Relaxed surfaces of Co3Fe7Al10 (P2/m)

Miller indices refer to the conventional cell with roughly a = 6.2 Å, b = 3.2 Å, c = 12.3 Å, beta = 90.1°. A slab's termination, or an adsorbate's site, needn't be the most stable one. Unless it was free, the lattice is the bulk crystal's, which may come from another functional.

A (106) slab (60 Al, 18 Co and 42 Fe atoms, net moment 0.2 μB), relaxed in r2SCAN:
120
Lattice="3.2099 0 0 0 38.9707 0 0 0 23.9325" pbc="T T F"
Al 1.605 3.898 6.996
Al 1.605 7.82 7.011
Al 1.605 11.662 7.041
Al 1.605 15.59 6.992
Al 1.605 19.52 7.049
Al 1.605 23.35 7.022
Al 1.605 27.248 7.002
Al 1.605 31.135 6.988
Fe 0 33.099 7.046
Al 1.605 35.096 7.017
Al 1.605 38.958 6.987
Fe 0 1.941 7.066
Fe 0 5.856 7.065
Fe 0 13.647 7.084
Fe 0 17.532 7.093
Fe 0 25.298 7.09
Fe 0 29.189 7.088
Co 0 9.724 7.152
Co 0 21.459 7.167
Co 0 37.05 7.164
Fe 0 0.002 9.039
Al 1.605 1.967 9.038
Co 0 3.898 9.044
Al 1.605 5.836 9.04
Al 1.605 9.747 9.03
Co 0 15.592 9.041
Al 1.605 21.432 9.045
Co 0 27.273 9.038
Al 1.605 29.209 9.046
Fe 0 31.193 9.043
Al 1.605 33.125 9.043
Fe 0 35.047 9.046
Al 1.605 37.013 9.03
Fe 0 7.8 9.062
Fe 0 11.701 9.071
Al 1.605 13.661 9.057
Al 1.605 17.522 9.062
Fe 0 19.477 9.081
Fe 0 23.376 9.084
Al 1.605 25.341 9.066
Al 1.605 0.01 10.982
Fe 0 1.959 10.995
Al 1.605 3.899 10.976
Fe 0 5.827 10.979
Al 1.605 7.796 10.979
Co 0 9.736 11.004
Al 1.605 11.683 10.989
Fe 0 13.667 11.007
Al 1.605 15.592 10.99
Fe 0 17.52 11.015
Al 1.605 19.5 11.002
Co 0 21.435 11.007
Al 1.605 23.374 10.998
Fe 0 25.356 11.01
Al 1.605 27.281 10.984
Fe 0 29.211 10.991
Al 1.605 31.185 10.976
Co 0 33.122 10.984
Al 1.605 35.067 10.981
Fe 0 37.043 10.996
Co 0 0.008 12.922
Al 1.605 1.947 12.946
Fe 0 3.915 12.946
Al 1.605 5.843 12.948
Fe 0 7.784 12.93
Al 1.605 9.733 12.944
Fe 0 11.67 12.93
Al 1.605 13.648 12.949
Co 0 15.594 12.949
Fe 0 23.367 12.939
Al 1.605 25.35 12.95
Co 0 27.288 12.94
Al 1.605 29.223 12.94
Fe 0 31.202 12.92
Al 1.605 33.126 12.943
Fe 0 35.05 12.924
Al 1.605 37.032 12.937
Al 1.605 17.532 12.961
Fe 0 19.507 12.95
Al 1.605 21.438 12.963
Al 1.605 -0.003 14.897
Fe 0 1.941 14.863
Al 1.605 3.906 14.885
Co 0 5.843 14.88
Al 1.605 7.774 14.887
Fe 0 9.739 14.887
Al 1.605 11.698 14.896
Fe 0 13.664 14.882
Al 1.605 15.587 14.889
Fe 0 17.52 14.896
Al 1.605 19.504 14.894
Co 0 21.44 14.91
Al 1.605 23.374 14.887
Fe 0 25.332 14.867
Al 1.605 27.286 14.9
Fe 0 29.234 14.858
Al 1.605 31.196 14.869
Co 0 33.125 14.893
Al 1.605 35.058 14.874
Fe 0 37.015 14.855
Co 0 0.02 16.778
Co 0 11.659 16.763
Co 0 27.313 16.78
Fe 0 35.053 16.84
Al 1.605 1.922 16.918
Fe 0 3.884 16.859
Al 1.605 5.841 16.928
Fe 0 7.799 16.859
Al 1.605 9.752 16.938
Al 1.605 13.61 16.912
Fe 0 15.603 16.887
Fe 0 19.503 16.862
Fe 0 23.379 16.852
Al 1.605 25.371 16.894
Al 1.605 29.205 16.919
Fe 0 31.154 16.853
Al 1.605 33.102 16.933
Al 1.605 37.049 16.884
Al 1.605 17.563 16.952
Al 1.605 21.436 16.952

A (30-2) slab (60 Al, 18 Co and 42 Fe atoms), relaxed in r2SCAN:
120
Lattice="3.2099 0 0 0 38.9706 0 0 0 23.9235" pbc="T T F"
Al 1.605 0.007 7.02
Al 1.605 3.896 7.02
Al 1.605 7.81 7.002
Al 1.605 11.678 7.032
Al 1.605 15.591 7.029
Al 1.605 19.449 6.992
Fe 0 21.404 7.043
Al 1.605 23.37 6.996
Al 1.605 27.283 6.996
Al 1.605 31.197 6.988
Al 1.605 35.095 7.006
Fe 0 1.949 7.103
Fe 0 5.852 7.074
Fe 0 25.329 7.068
Fe 0 29.241 7.057
Fe 0 33.151 7.077
Fe 0 37.038 7.098
Co 0 9.718 7.182
Co 0 13.632 7.17
Co 0 17.551 7.178
Al 1.605 1.953 9.044
Al 1.605 9.743 9.035
Fe 0 11.694 9.046
Al 1.605 13.634 9.023
Fe 0 15.576 9.038
Al 1.605 17.537 9.027
Fe 0 23.382 9.047
Fe 0 27.276 9.047
Fe 0 31.154 9.037
Al 1.605 33.134 9.035
Co 0 35.067 9.046
Al 1.605 37.022 9.042
Co 0 0.003 9.054
Co 0 3.913 9.06
Al 1.605 5.834 9.054
Fe 0 7.793 9.05
Fe 0 19.503 9.053
Al 1.605 21.439 9.06
Al 1.605 25.329 9.064
Al 1.605 29.219 9.057
Al 1.605 -0.001 10.967
Fe 0 1.942 10.977
Al 1.605 3.887 10.98
Fe 0 5.835 11.008
Al 1.605 7.787 10.996
Fe 0 9.733 11.008
Al 1.605 11.686 11
Fe 0 13.634 11.005
Al 1.605 15.58 10.991
Fe 0 17.522 10.993
Al 1.605 19.488 10.986
Co 0 21.427 10.996
Al 1.605 23.38 10.983
Co 0 25.332 10.991
Al 1.605 27.283 10.979
Co 0 29.243 10.993
Al 1.605 31.182 10.968
Fe 0 33.149 10.973
Al 1.605 35.083 10.967
Fe 0 37.025 10.977
Co 0 7.776 12.931
Al 1.605 9.736 12.945
Co 0 11.687 12.933
Al 1.605 13.64 12.942
Co 0 15.593 12.928
Al 1.605 17.532 12.938
Fe 0 19.498 12.931
Al 1.605 21.44 12.933
Fe 0 23.385 12.919
Al 1.605 25.333 12.924
Fe 0 27.286 12.916
Al 1.605 29.232 12.929
Fe 0 31.184 12.916
Al 1.605 33.132 12.944
Fe 0 35.078 12.947
Fe 0 38.964 12.947
Al 1.605 1.936 12.958
Fe 0 3.871 12.952
Al 1.605 5.837 12.957
Al 1.605 37.02 12.958
Al 1.605 -0.003 14.883
Co 0 1.953 14.878
Al 1.605 3.885 14.889
Fe 0 5.865 14.887
Al 1.605 7.8 14.867
Fe 0 9.743 14.877
Al 1.605 11.69 14.86
Fe 0 13.637 14.877
Al 1.605 15.58 14.864
Fe 0 17.516 14.871
Al 1.605 19.483 14.897
Fe 0 21.443 14.886
Al 1.605 23.386 14.901
Fe 0 25.326 14.878
Al 1.605 27.276 14.889
Fe 0 29.226 14.874
Al 1.605 31.185 14.871
Co 0 33.106 14.864
Al 1.605 35.066 14.881
Co 0 37.017 14.87
Co 0 19.469 16.745
Co 0 27.301 16.742
Fe 0 3.869 16.847
Co 0 23.387 16.755
Fe 0 35.07 16.821
Fe 0 38.952 16.826
Al 1.605 1.924 16.918
Al 1.605 5.822 16.937
Fe 0 7.779 16.867
Al 1.605 9.736 16.929
Fe 0 11.69 16.856
Al 1.605 13.649 16.928
Fe 0 15.615 16.881
Al 1.605 17.57 16.932
Al 1.605 21.428 16.895
Al 1.605 25.342 16.892
Al 1.605 29.208 16.923
Fe 0 31.167 16.85
Al 1.605 33.123 16.904
Al 1.605 37.013 16.905

A (10-1) slab (40 Al, 12 Co and 28 Fe atoms), relaxed in r2SCAN with the first 32 atoms held:
80
Lattice="3.2099 0 0 0 27.5569 0 0 0 24.8972" pbc="T T F"
Co 0 11.022 10.398
Co 0 24.8 10.398
Al 1.605 12.952 10.674
Al 1.605 26.73 10.674
Co 0 1.111 10.955
Co 0 14.89 10.955
Al 1.605 3.033 11.228
Al 1.605 16.812 11.228
Fe 0 4.986 11.487
Fe 0 18.765 11.487
Al 1.605 6.897 11.77
Al 1.605 20.675 11.77
Fe 0 8.821 12.033
Fe 0 22.599 12.033
Al 1.605 10.746 12.316
Al 1.605 24.525 12.316
Fe 0 12.674 12.581
Fe 0 26.452 12.581
Al 1.605 0.821 12.874
Al 1.605 14.599 12.874
Fe 0 2.755 13.153
Fe 0 16.533 13.153
Al 1.605 4.688 13.432
Al 1.605 18.467 13.432
Fe 0 6.614 13.725
Fe 0 20.392 13.725
Al 1.605 8.541 13.99
Al 1.605 22.32 13.99
Fe 0 10.467 14.274
Fe 0 24.245 14.274
Al 1.605 12.391 14.536
Al 1.605 26.169 14.536
Fe 0 1.657 7.221
Fe 0 15.436 7.221
Al 1.605 3.661 7.303
Al 1.605 17.439 7.303
Fe 0 5.554 7.635
Fe 0 19.332 7.635
Al 1.605 7.469 7.83
Al 1.605 21.247 7.83
Fe 0 9.352 8.195
Fe 0 23.13 8.195
Al 1.605 11.264 8.385
Al 1.605 25.042 8.385
Fe 0 13.195 8.672
Fe 0 26.973 8.672
Al 1.605 1.349 9.069
Al 1.605 15.128 9.069
Fe 0 3.289 9.304
Fe 0 17.067 9.304
Al 1.605 5.247 9.58
Al 1.605 19.026 9.58
Co 0 7.154 9.856
Co 0 20.933 9.856
Al 1.605 9.087 10.122
Al 1.605 22.865 10.122
Fe 0 0.54 14.785
Fe 0 14.319 14.785
Al 1.605 2.474 15.075
Al 1.605 16.253 15.075
Co 0 4.386 15.34
Co 0 18.164 15.34
Al 1.605 6.307 15.604
Al 1.605 20.086 15.604
Co 0 8.302 15.944
Co 0 22.08 15.944
Al 1.605 10.228 16.241
Al 1.605 24.006 16.241
Co 0 12.179 16.405
Co 0 25.958 16.405
Al 1.605 0.245 16.818
Al 1.605 14.023 16.818
Fe 0 2.165 17.022
Fe 0 15.943 17.022
Al 1.605 4.06 17.371
Al 1.605 17.839 17.371
Fe 0 5.972 17.538
Fe 0 19.75 17.538
Al 1.605 7.826 17.763
Al 1.605 21.604 17.763

A (001) slab (20 Al, 6 Co and 14 Fe atoms), relaxed in r2SCAN:
40
Lattice="3.2099 0 0 0 12.3241 0 0 0 26.4631" pbc="T T F"
Fe 0 6.259 7.173
Al 1.605 4.308 7.643
Al 1.605 10.372 7.722
Fe 0 8.586 8.213
Fe 0 2.508 8.294
Al 1.605 0.628 8.854
Al 1.605 6.759 8.973
Co 0 11.11 9.447
Co 0 4.925 9.567
Al 1.605 3.104 10.158
Al 1.605 9.255 10.166
Fe 0 1.227 10.765
Fe 0 7.387 10.799
Al 1.605 11.714 11.336
Al 1.605 5.544 11.405
Fe 0 3.712 12.015
Fe 0 9.878 12.001
Al 1.605 1.833 12.603
Al 1.605 7.999 12.634
Co 0 12.317 13.205
Co 0 6.169 13.259
Al 1.605 10.487 13.83
Al 1.605 4.33 13.861
Fe 0 2.45 14.449
Fe 0 8.609 14.464
Al 1.605 0.618 15.059
Al 1.605 6.773 15.128
Fe 0 4.935 15.699
Fe 0 11.099 15.665
Al 1.605 3.058 16.307
Al 1.605 9.232 16.298
Co 0 1.238 16.898
Co 0 7.377 17.018
Al 1.605 11.728 17.491
Al 1.605 5.534 17.61
Fe 0 3.654 18.17
Fe 0 9.9 18.251
Al 1.605 8.115 18.742
Al 1.605 1.854 18.822
Fe 0 12.228 19.291
